Relaxed crystal structures

Hf2Cr2C3 (C2/m), relaxed in r2SCAN:
{"group": "C2/m", "cell": {"a": 10.68, "b": 3.148, "c": 5.21, "beta": 109.52}, "sites": [["Hf", "4i", 0.3898, 0, 0.1638], ["Cr", "4i", 0.1552, 0, 0.3366], ["C", "2a", 0, 0, 0], ["C", "4i", 0.2454, 0, 0.7357]]}

Hf2Cr2C3 (C2/m), no spin, relaxed in r2SCAN:
{"group": "C2/m", "cell": {"a": 10.714, "b": 3.105, "c": 5.2, "beta": 110.61}, "sites": [["Hf", "4i", 0.3906, 0, 0.1683], ["Cr", "4i", 0.1561, 0, 0.3338], ["C", "2a", 0, 0, 0], ["C", "4i", 0.2447, 0, 0.7355]]}
